Relaxed structures from a DFT study of HCl adsorbed on Cu(100), with half a layer of Cl in fourfold hollows (c(2×2))

They can include metastable forms and reference structures, such as a clean host or a free molecule. Learned potentials proposed many of the starting structures, and made any amorphous part.

A slab (Cl9Cu64H), relaxed in r2SCAN+rVV10 with the first 32 atoms held:
74
Lattice="10.07 0 0 0 10.07 0 0 0 24" pbc="T T F"
Cu 1.259 1.259 5
Cu 3.776 1.259 5
Cu 6.294 1.259 5
Cu 8.811 1.259 5
Cu 1.259 3.776 5
Cu 3.776 3.776 5
Cu 6.294 3.776 5
Cu 8.811 3.776 5
Cu 1.259 6.294 5
Cu 3.776 6.294 5
Cu 6.294 6.294 5
Cu 8.811 6.294 5
Cu 1.259 8.811 5
Cu 3.776 8.811 5
Cu 6.294 8.811 5
Cu 8.811 8.811 5
Cu 0 0 6.78
Cu 2.518 0 6.78
Cu 5.035 0 6.78
Cu 7.553 0 6.78
Cu 0 2.518 6.78
Cu 2.518 2.518 6.78
Cu 5.035 2.518 6.78
Cu 7.553 2.518 6.78
Cu 0 5.035 6.78
Cu 2.518 5.035 6.78
Cu 5.035 5.035 6.78
Cu 7.553 5.035 6.78
Cu 0 7.553 6.78
Cu 2.518 7.553 6.78
Cu 5.035 7.553 6.78
Cu 7.553 7.553 6.78
Cu 1.258 1.26 8.584
Cu 3.776 1.259 8.569
Cu 6.293 1.259 8.582
Cu 8.811 1.259 8.568
Cu 1.259 3.776 8.569
Cu 3.777 3.776 8.583
Cu 6.293 3.776 8.569
Cu 8.81 3.777 8.583
Cu 1.259 6.294 8.583
Cu 3.776 6.294 8.568
Cu 6.295 6.293 8.583
Cu 8.812 6.295 8.569
Cu 1.259 8.812 8.568
Cu 3.777 8.811 8.585
Cu 6.294 8.812 8.569
Cu 8.811 8.812 8.584
Cu 0 0.001 10.366
Cu 2.517 0 10.363
Cu 5.034 -0.001 10.368
Cu 7.553 0 10.366
Cu -0.001 2.519 10.364
Cu 2.517 2.517 10.368
Cu 5.034 2.517 10.369
Cu 7.552 2.517 10.366
Cu 0 5.036 10.366
Cu 2.517 5.035 10.365
Cu 5.035 5.035 10.366
Cu 7.553 5.035 10.367
Cu 0.001 7.553 10.366
Cu 2.518 7.553 10.366
Cu 5.037 7.552 10.364
Cu 7.553 7.553 10.366
Cl 1.26 1.254 12.029
Cl 6.298 1.256 12.009
Cl 3.775 3.783 12.008
Cl 8.815 3.775 12.016
Cl 1.259 6.296 12.017
Cl 6.293 6.298 12.016
Cl 3.771 8.811 12.032
Cl 8.814 8.812 12.017
H 3.224 0.636 13.996
Cl 3.842 1.354 14.861

A slab (Cl9Cu64H), relaxed in r2SCAN+rVV10 with the first 32 atoms held:
74
Lattice="10.07 0 0 0 10.07 0 0 0 24" pbc="T T F"
Cu 1.259 1.259 5
Cu 3.776 1.259 5
Cu 6.294 1.259 5
Cu 8.811 1.259 5
Cu 1.259 3.776 5
Cu 3.776 3.776 5
Cu 6.294 3.776 5
Cu 8.811 3.776 5
Cu 1.259 6.294 5
Cu 3.776 6.294 5
Cu 6.294 6.294 5
Cu 8.811 6.294 5
Cu 1.259 8.811 5
Cu 3.776 8.811 5
Cu 6.294 8.811 5
Cu 8.811 8.811 5
Cu 0 0 6.78
Cu 2.518 0 6.78
Cu 5.035 0 6.78
Cu 7.553 0 6.78
Cu 0 2.518 6.78
Cu 2.518 2.518 6.78
Cu 5.035 2.518 6.78
Cu 7.553 2.518 6.78
Cu 0 5.035 6.78
Cu 2.518 5.035 6.78
Cu 5.035 5.035 6.78
Cu 7.553 5.035 6.78
Cu 0 7.553 6.78
Cu 2.518 7.553 6.78
Cu 5.035 7.553 6.78
Cu 7.553 7.553 6.78
Cu 1.259 1.259 8.583
Cu 3.777 1.259 8.568
Cu 6.295 1.259 8.585
Cu 8.811 1.259 8.569
Cu 1.259 3.776 8.568
Cu 3.776 3.777 8.585
Cu 6.294 3.776 8.57
Cu 8.811 3.777 8.583
Cu 1.258 6.294 8.583
Cu 3.777 6.294 8.569
Cu 6.294 6.293 8.583
Cu 8.811 6.293 8.569
Cu 1.259 8.812 8.568
Cu 3.776 8.811 8.584
Cu 6.294 8.812 8.568
Cu 8.812 8.81 8.583
Cu 0.001 0 10.366
Cu 2.518 0 10.366
Cu 5.035 0 10.366
Cu 7.554 -0.001 10.364
Cu 0 2.517 10.366
Cu 2.517 2.518 10.366
Cu 5.035 2.518 10.365
Cu 7.552 2.517 10.368
Cu 0 5.035 10.366
Cu 2.517 5.036 10.364
Cu 5.035 5.034 10.368
Cu 7.551 5.034 10.369
Cu 0 7.553 10.367
Cu 2.518 7.553 10.366
Cu 5.035 7.553 10.366
Cu 7.552 7.552 10.366
Cl 1.26 1.258 12.019
Cl 6.289 1.255 12.029
Cl 3.773 3.771 12.028
Cl 8.818 3.774 12.009
Cl 1.261 6.293 12.017
Cl 6.292 6.3 12.009
Cl 3.776 8.813 12.02
Cl 8.81 8.814 12.017
H 5.536 2.992 14.256
Cl 6.325 3.806 14.852

A slab (Cl9Cu64H), relaxed in rev-vdW-DF2 with the first 32 atoms held:
74
Lattice="10.204 0 0 0 10.204 0 0 0 24.3192" pbc="T T F"
Cu 1.276 1.276 5.066
Cu 3.826 1.276 5.066
Cu 6.378 1.276 5.066
Cu 8.928 1.276 5.066
Cu 1.276 3.826 5.066
Cu 3.826 3.826 5.066
Cu 6.378 3.826 5.066
Cu 8.928 3.826 5.066
Cu 1.276 6.378 5.066
Cu 3.826 6.378 5.066
Cu 6.378 6.378 5.066
Cu 8.928 6.378 5.066
Cu 1.276 8.928 5.066
Cu 3.826 8.928 5.066
Cu 6.378 8.928 5.066
Cu 8.928 8.928 5.066
Cu 0 0 6.87
Cu 2.551 0 6.87
Cu 5.102 0 6.87
Cu 7.653 0 6.87
Cu 0 2.551 6.87
Cu 2.551 2.551 6.87
Cu 5.102 2.551 6.87
Cu 7.653 2.551 6.87
Cu 0 5.102 6.87
Cu 2.551 5.102 6.87
Cu 5.102 5.102 6.87
Cu 7.653 5.102 6.87
Cu 0 7.653 6.87
Cu 2.551 7.653 6.87
Cu 5.102 7.653 6.87
Cu 7.653 7.653 6.87
Cu 1.275 1.276 8.693
Cu 3.826 1.276 8.679
Cu 6.377 1.276 8.693
Cu 8.928 1.276 8.678
Cu 1.275 3.827 8.679
Cu 3.828 3.825 8.692
Cu 6.378 3.827 8.679
Cu 8.928 3.827 8.693
Cu 1.276 6.378 8.697
Cu 3.827 6.378 8.678
Cu 6.379 6.378 8.692
Cu 8.929 6.378 8.68
Cu 1.275 8.929 8.679
Cu 3.828 8.93 8.692
Cu 6.378 8.928 8.679
Cu 8.928 8.929 8.693
Cu 0 0 10.493
Cu 2.55 0.001 10.493
Cu 5.1 0 10.494
Cu 7.651 0.001 10.492
Cu 0 2.551 10.493
Cu 2.55 2.551 10.493
Cu 5.1 2.552 10.494
Cu 7.651 2.551 10.492
Cu 0.001 5.103 10.494
Cu 2.552 5.101 10.489
Cu 5.102 5.102 10.493
Cu 7.654 5.103 10.496
Cu 0.001 7.653 10.494
Cu 2.552 7.654 10.489
Cu 5.102 7.653 10.493
Cu 7.654 7.652 10.496
Cl 6.368 6.378 12.149
Cl 1.277 1.276 12.158
Cl 6.371 1.276 12.156
Cl 3.818 3.831 12.157
Cl 8.929 3.817 12.152
Cl 1.269 6.378 12.189
Cl 3.818 8.924 12.157
Cl 8.929 8.938 12.152
H 9.913 6.378 14.147
Cl 8.939 6.378 15.003

A slab (Cl9Cu64H), relaxed in vdW-DF2 with the first 32 atoms held:
74
Lattice="10.6168 0 0 0 10.6168 0 0 0 25.3032" pbc="T T F"
Cu 1.327 1.327 5.271
Cu 3.981 1.327 5.271
Cu 6.636 1.327 5.271
Cu 9.289 1.327 5.271
Cu 1.327 3.981 5.271
Cu 3.981 3.981 5.271
Cu 6.636 3.981 5.271
Cu 9.289 3.981 5.271
Cu 1.327 6.636 5.271
Cu 3.981 6.636 5.271
Cu 6.636 6.636 5.271
Cu 9.289 6.636 5.271
Cu 1.327 9.289 5.271
Cu 3.981 9.289 5.271
Cu 6.636 9.289 5.271
Cu 9.289 9.289 5.271
Cu 0 0 7.148
Cu 2.655 0 7.148
Cu 5.308 0 7.148
Cu 7.963 0 7.148
Cu 0 2.655 7.148
Cu 2.655 2.655 7.148
Cu 5.308 2.655 7.148
Cu 7.963 2.655 7.148
Cu 0 5.308 7.148
Cu 2.655 5.308 7.148
Cu 5.308 5.308 7.148
Cu 7.963 5.308 7.148
Cu 0 7.963 7.148
Cu 2.655 7.963 7.148
Cu 5.308 7.963 7.148
Cu 7.963 7.963 7.148
Cu 1.326 1.327 9.043
Cu 3.978 1.327 9.04
Cu 6.637 1.327 9.041
Cu 9.288 1.327 9.04
Cu 1.324 3.981 9.04
Cu 3.985 3.979 9.041
Cu 6.634 3.982 9.04
Cu 9.29 3.982 9.041
Cu 1.33 6.636 9.047
Cu 3.98 6.636 9.039
Cu 6.639 6.636 9.041
Cu 9.289 6.636 9.041
Cu 1.324 9.291 9.04
Cu 3.985 9.292 9.041
Cu 6.634 9.289 9.04
Cu 9.29 9.289 9.041
Cu 2.649 0.005 10.905
Cu 7.955 0.006 10.903
Cu 2.649 2.649 10.905
Cu 7.955 2.648 10.903
Cu 5.301 2.661 10.905
Cu 10.611 2.659 10.907
Cu 2.651 5.313 10.899
Cu 5.306 5.303 10.904
Cu 7.962 5.314 10.908
Cu 10.615 5.305 10.904
Cu 2.651 7.958 10.899
Cu 5.306 7.968 10.904
Cu 7.962 7.957 10.908
Cu 10.615 7.966 10.904
Cu 5.301 10.611 10.905
Cu 10.611 10.612 10.907
Cl 1.279 1.327 12.648
Cl 6.55 1.327 12.647
Cl 3.907 4 12.647
Cl 9.227 3.957 12.642
Cl 6.571 6.636 12.635
Cl 3.907 9.272 12.647
Cl 9.227 9.315 12.642
Cl 1.244 6.636 12.684
H 10.247 6.636 14.732
Cl 9.18 6.636 15.461
